Relaxed structures from a DFT study of these cases:
- the reaction Hf(NEtMe)4 → Hf(NEtMe)3* + NEtMe* (Hf(NEtMe)4 = tetrakis(ethylmethylamido)hafnium) on amorphous Al2O3 with 7.2 OH per nm²
- the reaction Hf(NEtMe)4 → HfC12H32N4(H)* (in which the surface's O-H bond parts, with what it took from the surface in brackets; Hf(NEtMe)4 = tetrakis(ethylmethylamido)hafnium) on amorphous Al2O3 with 7.2 OH per nm²
- tetrakis(ethylmethylamido)hafnium adsorbed on amorphous Al2O3 with 7.2 OH per nm²
- the reaction O-H* + Hf(NEtMe)4 → O-Hf(NEtMe)3* + HNEtMe (Hf(NEtMe)4 = tetrakis(ethylmethylamido)hafnium) on amorphous Al2O3 with 7.2 OH per nm²

They can include metastable forms and reference structures, such as a clean host or a free molecule. Learned potentials proposed many of the starting structures, and made any amorphous part.

A slab (Al72C12H60HfN4O122), relaxed in r2SCAN+rVV10 with the first 104 atoms held:
271
Lattice="14.9465 0 0 -0.4733 14.8365 0 0 0 35" pbc="T T F"
H 10.179 3.767 6
H 2.469 11.185 6
H 1.038 0.044 6.198
H 8.275 7.462 6.198
H 3.041 3.541 6.731
H 10.277 10.959 6.731
O 0.355 0.411 6.761
O 10.582 3.503 6.828
O 7.592 7.829 6.761
O 2.872 10.921 6.828
H 12.92 3.476 7.071
H 5.21 10.894 7.071
O 3.419 3.941 7.52
O 10.655 11.36 7.52
H 5.532 0.909 7.611
H 12.769 8.327 7.611
O 12.959 4.206 7.703
H 6.51 6.627 7.696
O 5.249 11.624 7.703
H 13.746 14.045 7.696
O 0.908 3.279 7.923
O 9.609 5.759 7.856
O 8.144 10.697 7.923
O 1.899 13.177 7.856
O 2.869 1.349 8.008
O 5.553 1.782 8.013
O 10.106 8.767 8.008
O 12.79 9.2 8.013
O 9.796 0.95 8.106
Al 0.861 1.464 8.097
Al 9.611 2.621 8.104
O 7.967 3.343 8.13
Al 11.228 4.802 8.081
O 2.086 8.368 8.106
Al 8.097 8.882 8.097
Al 1.901 10.039 8.104
O 0.257 10.761 8.13
Al 3.518 12.22 8.081
O 6.422 5.827 8.281
O 13.659 13.245 8.281
Al 8.092 5.105 8.485
Al 0.382 12.523 8.485
Al 4.02 2.601 8.626
O 11.853 6.381 8.639
Al 11.257 10.019 8.626
O 4.143 13.8 8.639
O 14.058 1.818 8.656
O 6.348 9.236 8.656
Al 2.06 4.405 8.78
Al 10.14 7.227 8.85
Al 9.296 11.824 8.78
Al 2.43 14.646 8.85
Al 14.329 3.702 8.858
Al 6.62 11.12 8.858
O 3.364 5.818 9.201
O 10.6 13.236 9.201
Al 6.812 2.434 9.336
O 10.482 3.667 9.326
Al 14.048 9.853 9.336
O 2.772 11.086 9.326
Al 10.332 0.011 9.432
O 1.192 0.202 9.424
Al 2.622 7.429 9.432
O 8.428 7.62 9.424
O 5.396 3.583 9.509
O 0.506 5.039 9.528
Al 5.085 5.312 9.5
O 12.633 11.001 9.509
O 7.743 12.458 9.528
Al 12.322 12.73 9.5
O 2.82 3.28 9.972
O 10.057 10.698 9.972
Al 12.64 7.015 10.114
Al 4.93 14.433 10.114
O 6.635 0.832 10.174
Al 13.199 1.684 10.16
O 8.344 5.219 10.245
O 13.872 8.251 10.174
Al 5.489 9.102 10.16
O 0.634 12.638 10.245
O 11.574 0.961 10.329
O 3.864 8.38 10.329
O 13.266 3.426 10.36
O 5.556 10.844 10.36
O 3.74 0.205 10.503
O 10.977 7.623 10.503
O 8.234 2.634 10.619
O 0.524 10.052 10.619
Al 7.493 6.852 10.739
O 1.411 7.275 10.674
Al -0.216 14.27 10.739
O 8.648 14.694 10.674
Al 9.451 3.925 10.782
Al 1.741 11.344 10.782
O 5.783 6.028 10.955
O 13.02 13.446 10.955
O 13.334 5.786 11.122
O 5.624 13.205 11.122
Al 0.322 5.853 11.183
Al 7.559 13.271 11.183
O 14.385 0.993 11.252
O 6.675 8.411 11.252
Al 7.978 1.094 11.604
Al 0.268 8.512 11.604
Al 2.668 3.535 11.647
Al 9.894 10.985 11.644
Al 12.505 4.332 11.702
Al 4.803 11.744 11.705
O 2.998 11.912 11.939
O 10.701 4.449 11.957
Al 2.942 0.386 12.093
Al 11.052 0.908 12.076
Al 10.185 7.841 12.092
Al 3.34 8.34 12.077
O 1.133 4.361 12.198
O 8.621 6.958 12.209
O 8.364 11.812 12.207
O 0.905 14.354 12.206
O 4.012 4.323 12.509
O 11.247 11.766 12.498
O 9.549 1.699 12.555
O 2.851 2.078 12.583
O 0.143 6.918 12.62
O 1.845 9.125 12.566
O 4.657 9.445 12.646
O 10.079 9.536 12.588
O 7.38 14.338 12.621
O 12.353 2.034 12.667
Al 5.181 5.756 12.677
Al 12.43 13.169 12.691
O 6.627 1.66 12.787
O 13.895 9.126 12.788
Al 13.953 1.243 12.897
Al 6.248 8.645 12.902
O 3.712 6.909 13.046
O 10.949 14.336 13.072
O 11.395 7.22 13.181
O 3.635 14.538 13.229
O 6.641 4.756 13.295
O 13.909 12.202 13.329
O 12.69 4.523 13.513
O 6.227 7.045 13.517
O 5.027 11.933 13.484
O 13.464 14.49 13.533
Al 7.838 6.289 13.714
Al 0.119 13.723 13.71
Al 5.407 0.736 13.821
Al 6.582 3.109 13.763
Al 10.806 4.857 13.827
Al 12.67 8.224 13.792
Al 13.913 10.545 13.847
Al 3.258 12.394 13.817
Al 0.678 3.841 13.879
Al 7.884 11.288 13.889
O 14.471 2.518 13.96
O 6.798 9.914 13.951
Al 10.901 10.838 14.029
Al 3.661 3.436 14.056
Al 9.512 2.033 14.28
Al 0.345 6.893 14.325
Al 1.805 9.517 14.303
Al 7.543 14.27 14.321
O 9.143 5.237 14.35
Al 4.856 10.27 14.393
O 1.47 12.652 14.366
O 5.053 2.441 14.501
Al 12.561 2.796 14.458
O 12.315 9.895 14.51
O 3.1 10.656 14.524
O 10.792 3.157 14.554
O 8.08 2.983 14.744
H 1.076 11.733 14.655
O 2.051 3.116 14.795
H 8.484 3.942 14.768
O 0.11 5.211 14.804
O 0.401 10.39 14.811
O 9.286 10.565 14.786
O 1.314 0.077 14.907
O 9.468 0.342 14.875
O 3.945 5.094 14.913
Al 3.507 7.005 14.909
O 13.632 7.228 14.926
O 1.789 7.777 14.873
O 11.204 12.507 14.911
O 7.355 12.628 14.885
Al 10.727 14.386 14.937
O 8.455 7.48 14.976
O 5.939 14.69 14.984
Al 13.158 5.444 15.086
O 4.585 8.538 15.118
O 12.3 1.092 15.183
O 11.403 5.738 15.354
O 3.726 13.178 15.458
Al 8.779 9.069 15.639
Al 5.526 12.941 15.625
Al 1.576 1.63 15.683
Al 9.806 6.459 15.773
Al 2.134 13.927 15.845
O 13.12 3.79 15.946
H 3.969 5.043 15.884
O 5.43 11.097 15.936
H 11.283 12.415 15.874
H 12.73 0.947 16.033
H 4.831 8.476 16.049
O 10.297 8.268 16.247
H 13.93 3.411 16.341
H 6.238 10.669 16.293
O 3.053 0.831 16.376
O 3.589 6.74 16.688
O 10.756 14.079 16.7
O 0.38 2.175 16.829
H 11.022 8.571 16.793
H 6.825 1.508 16.855
H 4.082 3.252 16.937
O 7.659 9.646 16.855
H 3.628 1.043 17.148
H 8.554 1.774 17.08
H 7.953 14.102 17.078
O 9.169 5.787 17.245
H 2.933 7.195 17.216
H 1.117 12.376 17.301
O 1.374 13.298 17.271
H 10.4 14.743 17.29
H 7.936 12.363 17.417
H 0.132 1.56 17.521
C 7.567 1.979 17.518
H 7.398 3.061 17.468
H 7.387 8.985 17.496
H 9.712 5.109 17.648
H 3.719 11.617 17.556
N 6.018 13.313 17.55
C 7.502 13.328 17.695
H 2.616 3.287 17.934
C 3.686 3.508 17.923
H 3.802 4.585 18.069
H 6.072 11.341 18.344
C 4.036 12.074 18.49
C 5.534 12.28 18.506
H 3.476 13.011 18.575
H 7.799 13.523 18.742
N 4.364 1.267 18.853
N 7.479 1.448 18.867
H 5.514 3.023 18.915
Hf 6.054 0.074 19.036
H 2.248 1.334 19.029
C 4.464 2.735 18.976
H 2.453 14.58 19.247
H 9.475 1.877 19.305
H 8.234 4.095 19.284
H 3.738 11.44 19.326
C 3.106 0.799 19.452
H 5.846 12.574 19.532
C 8.482 1.979 19.772
H 4.117 3.031 19.979
C 8.254 3.439 20.156
H 3.094 0.963 20.539
H 8.49 1.358 20.672
H 7.305 3.55 20.686
H 9.054 3.786 20.814
N 5.759 14.528 21.017
H 6.962 12.822 21.175
H 5.423 1.629 21.253
H 4.629 12.093 21.712
C 6.318 13.441 21.809
C 5.792 0.799 21.861
H 4.983 0.511 22.543
H 6.623 1.184 22.468
C 5.265 12.558 22.469
H 6.979 13.864 22.58
H 5.735 11.767 23.056
H 4.623 13.134 23.137

A slab (Al72C12H60HfN4O122), relaxed in r2SCAN+rVV10 with the first 104 atoms held:
271
Lattice="14.9465 0 0 -0.4733 14.8365 0 0 0 35" pbc="T T F"
H 10.179 3.767 6
H 2.469 11.185 6
H 1.038 0.044 6.198
H 8.275 7.462 6.198
H 3.041 3.541 6.731
H 10.277 10.959 6.731
O 0.355 0.411 6.761
O 10.582 3.503 6.828
O 7.592 7.829 6.761
O 2.872 10.921 6.828
H 12.92 3.476 7.071
H 5.21 10.894 7.071
O 3.419 3.941 7.52
O 10.655 11.36 7.52
H 5.532 0.909 7.611
H 12.769 8.327 7.611
O 12.959 4.206 7.703
H 6.51 6.627 7.696
O 5.249 11.624 7.703
H 13.746 14.045 7.696
O 0.908 3.279 7.923
O 9.609 5.759 7.856
O 8.144 10.697 7.923
O 1.899 13.177 7.856
O 2.869 1.349 8.008
O 5.553 1.782 8.013
O 10.106 8.767 8.008
O 12.79 9.2 8.013
O 9.796 0.95 8.106
Al 0.861 1.464 8.097
Al 9.611 2.621 8.104
O 7.967 3.343 8.13
Al 11.228 4.802 8.081
O 2.086 8.368 8.106
Al 8.097 8.882 8.097
Al 1.901 10.039 8.104
O 0.257 10.761 8.13
Al 3.518 12.22 8.081
O 6.422 5.827 8.281
O 13.659 13.245 8.281
Al 8.092 5.105 8.485
Al 0.382 12.523 8.485
Al 4.02 2.601 8.626
O 11.853 6.381 8.639
Al 11.257 10.019 8.626
O 4.143 13.8 8.639
O 14.058 1.818 8.656
O 6.348 9.236 8.656
Al 2.06 4.405 8.78
Al 10.14 7.227 8.85
Al 9.296 11.824 8.78
Al 2.43 14.646 8.85
Al 14.329 3.702 8.858
Al 6.62 11.12 8.858
O 3.364 5.818 9.201
O 10.6 13.236 9.201
Al 6.812 2.434 9.336
O 10.482 3.667 9.326
Al 14.048 9.853 9.336
O 2.772 11.086 9.326
Al 10.332 0.011 9.432
O 1.192 0.202 9.424
Al 2.622 7.429 9.432
O 8.428 7.62 9.424
O 5.396 3.583 9.509
O 0.506 5.039 9.528
Al 5.085 5.312 9.5
O 12.633 11.001 9.509
O 7.743 12.458 9.528
Al 12.322 12.73 9.5
O 2.82 3.28 9.972
O 10.057 10.698 9.972
Al 12.64 7.015 10.114
Al 4.93 14.433 10.114
O 6.635 0.832 10.174
Al 13.199 1.684 10.16
O 8.344 5.219 10.245
O 13.872 8.251 10.174
Al 5.489 9.102 10.16
O 0.634 12.638 10.245
O 11.574 0.961 10.329
O 3.864 8.38 10.329
O 13.266 3.426 10.36
O 5.556 10.844 10.36
O 3.74 0.205 10.503
O 10.977 7.623 10.503
O 8.234 2.634 10.619
O 0.524 10.052 10.619
Al 7.493 6.852 10.739
O 1.411 7.275 10.674
Al -0.216 14.27 10.739
O 8.648 14.694 10.674
Al 9.451 3.925 10.782
Al 1.741 11.344 10.782
O 5.783 6.028 10.955
O 13.02 13.446 10.955
O 13.334 5.786 11.122
O 5.624 13.205 11.122
Al 0.322 5.853 11.183
Al 7.559 13.271 11.183
O 14.385 0.993 11.252
O 6.675 8.411 11.252
Al 7.978 1.094 11.604
Al 0.268 8.512 11.604
Al 2.659 3.562 11.641
Al 9.906 10.953 11.645
Al 12.504 4.338 11.722
Al 4.8 11.745 11.701
O 10.697 4.472 11.959
O 2.992 11.881 11.957
Al 2.94 0.415 12.084
Al 11.053 0.899 12.07
Al 10.183 7.804 12.097
Al 3.341 8.341 12.084
O 1.13 4.393 12.196
O 8.619 6.945 12.2
O 8.369 11.793 12.183
O 0.909 14.352 12.217
O 4.017 4.347 12.489
O 11.246 11.752 12.501
O 9.566 1.707 12.551
O 2.836 2.103 12.562
O 0.145 6.919 12.624
O 1.839 9.121 12.567
O 10.098 9.497 12.577
O 7.379 14.341 12.617
O 12.353 2.014 12.668
Al 5.196 5.769 12.685
O 4.656 9.463 12.665
Al 12.424 13.162 12.689
O 6.667 1.69 12.795
O 13.85 9.099 12.762
Al 13.96 1.235 12.896
Al 6.256 8.657 12.903
O 3.723 6.924 13.065
O 10.944 14.32 13.06
O 11.349 7.119 13.232
O 3.672 14.627 13.179
O 6.675 4.781 13.284
O 13.882 12.178 13.322
O 12.696 4.513 13.53
O 6.238 7.062 13.528
O 4.983 11.955 13.511
O 13.462 14.482 13.536
Al 7.862 6.316 13.724
Al 0.106 13.704 13.714
Al 5.418 0.794 13.792
Al 6.617 3.142 13.77
Al 12.652 8.17 13.792
Al 13.877 10.513 13.826
Al 3.119 12.269 13.815
O 14.496 2.515 13.932
Al 0.658 3.878 13.875
Al 10.899 4.995 13.858
Al 7.917 11.277 13.861
Al 3.68 3.46 14.032
O 6.773 9.947 13.954
Al 10.926 10.858 14.045
Al 9.549 2.063 14.272
Al 0.315 6.864 14.329
Al 1.77 9.464 14.312
Al 7.565 14.305 14.321
Al 12.554 2.833 14.394
O 9.183 5.296 14.416
O 1.394 12.582 14.355
O 5.075 2.477 14.488
O 12.295 9.854 14.51
Al 4.852 10.213 14.46
O 3.087 10.584 14.54
O 10.795 3.22 14.597
O 8.117 3.009 14.73
O 2.072 3.153 14.74
H 0.967 11.662 14.661
H 8.525 3.964 14.758
O 0.367 10.351 14.79
O 9.305 10.586 14.76
O 7.336 12.634 14.797
O 1.32 0.051 14.933
O 9.468 0.369 14.863
O 4.009 5.097 14.899
O 0.107 5.206 14.871
Al 3.5 6.981 14.935
O 13.638 7.261 14.949
O 8.48 7.562 14.92
O 1.781 7.744 14.877
O 11.246 12.512 14.914
Al 10.731 14.397 14.923
O 5.91 14.649 14.928
Al 5.448 12.858 15.091
O 12.257 1.108 15.156
O 4.607 8.516 15.178
O 3.675 13.175 15.334
O 11.412 5.732 15.507
Al 1.566 1.665 15.603
Al 13.223 5.53 15.554
Al 8.779 9.116 15.643
Al 9.774 6.496 15.832
H 4.108 5.026 15.865
O 5.406 11.219 15.941
H 11.273 12.451 15.885
Al 2.155 13.943 15.858
O 13.187 3.625 15.976
H 6.664 5.21 16.011
H 12.328 1.141 16.121
H 14.1 3.225 16.15
H 4.994 8.376 16.05
O 3.058 0.899 16.323
O 10.275 8.304 16.298
H 6.228 10.846 16.332
H 10.754 3.189 16.593
O 0.431 2.387 16.678
O 3.578 6.66 16.693
H 11.062 8.623 16.739
O 10.701 14.103 16.68
O 7.628 9.76 16.782
H 8.725 3.96 16.886
H 3.64 1.194 17.023
H 6.295 3.802 17.022
C 6.748 4.799 17.024
H 10.085 14.606 17.213
H 3.1 7.233 17.292
H 13.094 7.806 17.292
O 1.503 13.295 17.308
H 13.522 14.819 17.32
H -0.055 2.013 17.428
H 0.478 4.838 17.409
N 8.951 5.967 17.39
H 0.526 6.599 17.398
O 10.942 3.013 17.53
C 8.211 4.72 17.472
N 13.511 5.747 17.508
H 7.465 9.272 17.59
H 1.698 12.392 17.554
H 6.145 5.438 17.672
C 0.008 5.731 17.827
H 11.788 6.83 17.981
C 12.871 6.997 18.005
H 7.419 7.299 18.09
Hf 12.548 3.831 18.263
C 8.429 6.921 18.344
H 9.093 7.782 18.446
C 13.506 14.683 18.405
H 8.232 4.343 18.508
H 13.049 13.71 18.591
H 12.15 0.931 18.706
H -0.407 14.636 18.751
N 13.718 2.296 18.939
H 0.187 5.748 18.907
C 13.171 0.939 19.097
H 10.223 5.324 19.127
H 8.331 6.468 19.342
H 0.817 1.874 19.39
C 13.273 7.454 19.398
H 14.302 7.813 19.432
C -0.021 2.497 19.729
H 0.318 3.535 19.663
H 12.63 8.284 19.7
N 11.908 4.501 20.07
C 10.648 5.215 20.13
H 13.152 6.651 20.126
H 13.099 0.71 20.171
H 10.778 6.227 20.548
H 9.903 4.697 20.749
H 14.749 2.263 20.787
H 13.586 4.15 21.268
C 12.512 4.324 21.38
H 12.042 2.233 21.637
H 12.413 5.258 21.957
C 11.908 3.172 22.177
H 10.839 3.317 22.339
H 12.385 3.081 23.156

A slab (Al72C12H60HfN4O122), relaxed in r2SCAN+rVV10 with the first 104 atoms held:
271
Lattice="14.9465 0 0 -0.4733 14.8365 0 0 0 35" pbc="T T F"
H 10.179 3.767 6
H 2.469 11.185 6
H 1.038 0.044 6.198
H 8.275 7.462 6.198
H 3.041 3.541 6.731
H 10.277 10.959 6.731
O 0.355 0.411 6.761
O 10.582 3.503 6.828
O 7.592 7.829 6.761
O 2.872 10.921 6.828
H 12.92 3.476 7.071
H 5.21 10.894 7.071
O 3.419 3.941 7.52
O 10.655 11.36 7.52
H 5.532 0.909 7.611
H 12.769 8.327 7.611
O 12.959 4.206 7.703
H 6.51 6.627 7.696
O 5.249 11.624 7.703
H 13.746 14.045 7.696
O 0.908 3.279 7.923
O 9.609 5.759 7.856
O 8.144 10.697 7.923
O 1.899 13.177 7.856
O 2.869 1.349 8.008
O 5.553 1.782 8.013
O 10.106 8.767 8.008
O 12.79 9.2 8.013
O 9.796 0.95 8.106
Al 0.861 1.464 8.097
Al 9.611 2.621 8.104
O 7.967 3.343 8.13
Al 11.228 4.802 8.081
O 2.086 8.368 8.106
Al 8.097 8.882 8.097
Al 1.901 10.039 8.104
O 0.257 10.761 8.13
Al 3.518 12.22 8.081
O 6.422 5.827 8.281
O 13.659 13.245 8.281
Al 8.092 5.105 8.485
Al 0.382 12.523 8.485
Al 4.02 2.601 8.626
O 11.853 6.381 8.639
Al 11.257 10.019 8.626
O 4.143 13.8 8.639
O 14.058 1.818 8.656
O 6.348 9.236 8.656
Al 2.06 4.405 8.78
Al 10.14 7.227 8.85
Al 9.296 11.824 8.78
Al 2.43 14.646 8.85
Al 14.329 3.702 8.858
Al 6.62 11.12 8.858
O 3.364 5.818 9.201
O 10.6 13.236 9.201
Al 6.812 2.434 9.336
O 10.482 3.667 9.326
Al 14.048 9.853 9.336
O 2.772 11.086 9.326
Al 10.332 0.011 9.432
O 1.192 0.202 9.424
Al 2.622 7.429 9.432
O 8.428 7.62 9.424
O 5.396 3.583 9.509
O 0.506 5.039 9.528
Al 5.085 5.312 9.5
O 12.633 11.001 9.509
O 7.743 12.458 9.528
Al 12.322 12.73 9.5
O 2.82 3.28 9.972
O 10.057 10.698 9.972
Al 12.64 7.015 10.114
Al 4.93 14.433 10.114
O 6.635 0.832 10.174
Al 13.199 1.684 10.16
O 8.344 5.219 10.245
O 13.872 8.251 10.174
Al 5.489 9.102 10.16
O 0.634 12.638 10.245
O 11.574 0.961 10.329
O 3.864 8.38 10.329
O 13.266 3.426 10.36
O 5.556 10.844 10.36
O 3.74 0.205 10.503
O 10.977 7.623 10.503
O 8.234 2.634 10.619
O 0.524 10.052 10.619
Al 7.493 6.852 10.739
O 1.411 7.275 10.674
Al -0.216 14.27 10.739
O 8.648 14.694 10.674
Al 9.451 3.925 10.782
Al 1.741 11.344 10.782
O 5.783 6.028 10.955
O 13.02 13.446 10.955
O 13.334 5.786 11.122
O 5.624 13.205 11.122
Al 0.322 5.853 11.183
Al 7.559 13.271 11.183
O 14.385 0.993 11.252
O 6.675 8.411 11.252
Al 7.978 1.094 11.604
Al 0.268 8.512 11.604
Al 2.666 3.545 11.64
Al 9.884 10.963 11.644
Al 12.51 4.329 11.698
Al 4.811 11.744 11.697
O 3.038 11.882 11.901
O 10.706 4.463 11.951
Al 2.944 0.396 12.083
Al 11.045 0.915 12.083
Al 10.169 7.82 12.086
Al 3.337 8.341 12.077
O 1.127 4.366 12.187
O 8.614 6.925 12.214
O 8.348 11.787 12.196
O 0.878 14.432 12.238
O 4.011 4.334 12.485
O 11.215 11.757 12.511
O 9.547 1.695 12.574
O 2.882 2.088 12.573
O 0.144 6.918 12.621
O 1.837 9.115 12.569
O 10.047 9.506 12.575
O 7.384 14.336 12.626
O 12.356 2.038 12.667
Al 5.186 5.743 12.684
O 4.648 9.466 12.661
Al 12.41 13.166 12.693
O 6.619 1.679 12.768
O 13.852 9.103 12.767
Al 13.951 1.236 12.888
Al 6.237 8.657 12.899
O 3.722 6.915 13.047
O 10.958 14.337 13.07
O 11.362 7.164 13.182
O 3.662 14.542 13.171
O 6.642 4.758 13.328
O 13.803 12.177 13.387
O 12.702 4.531 13.509
O 6.228 7.063 13.531
O 4.989 11.972 13.522
O 13.467 14.493 13.542
Al 7.815 6.286 13.716
Al 0.103 13.709 13.742
Al 5.401 0.761 13.774
Al 6.643 3.096 13.833
Al 10.839 4.879 13.805
Al 12.642 8.189 13.782
Al 13.854 10.508 13.844
Al 3.14 12.365 13.772
O 14.49 2.5 13.949
Al 0.676 3.843 13.867
Al 7.903 11.26 13.879
O 1.377 12.489 13.934
Al 3.673 3.41 14.018
O 6.761 9.929 13.966
Al 10.891 10.847 14.054
Al 9.485 2.051 14.317
O 9.108 5.163 14.343
Al 0.334 6.882 14.325
Al 1.789 9.476 14.311
H 0.995 11.639 14.306
Al 7.56 14.289 14.332
O 5.058 2.432 14.508
Al 12.55 2.79 14.453
O 10.793 3.184 14.532
O 12.271 9.849 14.507
Al 4.821 10.22 14.453
O 3.078 10.627 14.521
O 2.05 3.099 14.735
H 8.693 4.255 14.657
O 8.073 2.916 14.799
O 0.107 5.203 14.805
O 0.354 10.311 14.794
O 9.275 10.53 14.79
O 7.333 12.618 14.824
O 9.486 0.324 14.891
O 3.959 5.06 14.882
Al 3.496 6.964 14.908
O 13.618 7.212 14.92
O 8.56 7.456 14.936
O 1.787 7.748 14.877
O 11.146 12.498 14.933
Al 10.73 14.395 14.938
O 5.892 14.625 14.927
Al 13.163 5.43 15.097
Al 5.426 12.847 15.118
O 0.812 14.692 15.149
O 12.287 1.1 15.179
O 4.574 8.51 15.153
O 11.389 5.749 15.352
O 3.635 13.164 15.397
Al 1.553 1.585 15.576
Al 8.76 9.051 15.662
O 13.124 3.78 15.936
H 3.984 5.019 15.856
Al 9.865 6.514 15.875
H 11.178 12.451 15.906
O 5.391 11.199 15.952
O 3.135 0.944 16.15
H 12.484 1.023 16.122
H 4.86 8.409 16.07
H 0.936 11.628 16.143
Al 2.192 13.867 16.211
H 13.958 3.403 16.295
H 6.203 10.808 16.338
O 10.265 8.296 16.374
H 3.913 1.404 16.466
O 0.399 2.241 16.709
O 3.574 6.637 16.665
O 1.263 12.348 16.702
O 10.848 14.135 16.717
O 7.57 9.605 16.802
H 13.964 11.405 16.915
H 10.863 8.602 17.056
H 13.846 9.656 17.057
H 2.943 7.08 17.23
O 9.173 5.853 17.298
H 10.163 14.496 17.279
H 0.049 1.672 17.394
H -0.363 14.418 17.447
H 9.311 4.937 17.531
H 7.369 9.048 17.557
C 13.867 10.592 17.64
H 11.712 10.761 17.618
H 4.298 9.252 17.716
H 2.56 9.1 17.948
H 4.417 13.923 18.13
N 2.305 13.988 18.2
C 12.524 10.758 18.354
H 4.22 0.696 18.451
H 1.923 1.065 18.503
C 3.495 9.356 18.464
N 0.084 10.608 18.506
C -0.147 14.446 18.518
C 3.619 14.46 18.648
H 5.518 10.966 18.725
C 1.759 0.027 18.826
Hf 1.712 11.837 18.765
H 0.091 8.521 18.88
N 3.428 10.745 18.877
H 12.473 11.705 18.894
H -0.389 13.454 18.914
H 14.575 0.296 19.006
H 12.328 9.95 19.063
H 3.76 7.339 19.219
C 0.112 9.481 19.421
C 4.695 11.198 19.418
C 3.753 8.363 19.597
H 4.698 12.277 19.565
H 3.755 14.331 19.727
H 1.902 0.011 19.913
H 1.026 9.5 20.024
H 4.723 8.539 20.062
H 14.222 9.481 20.134
H 2.989 8.449 20.372
H 4.936 10.742 20.387
H 14.185 12.093 20.605
N 1.293 12.32 20.734
H 3.314 12.723 21.158
C -0.023 12.422 21.342
C 2.338 12.742 21.646
H -0.259 13.478 21.576
H 2.175 13.769 22.019
H 0.075 10.554 22.434
H 2.423 12.091 22.525
C -0.209 11.593 22.613
H 13.691 11.616 22.923
H 0.387 11.971 23.443
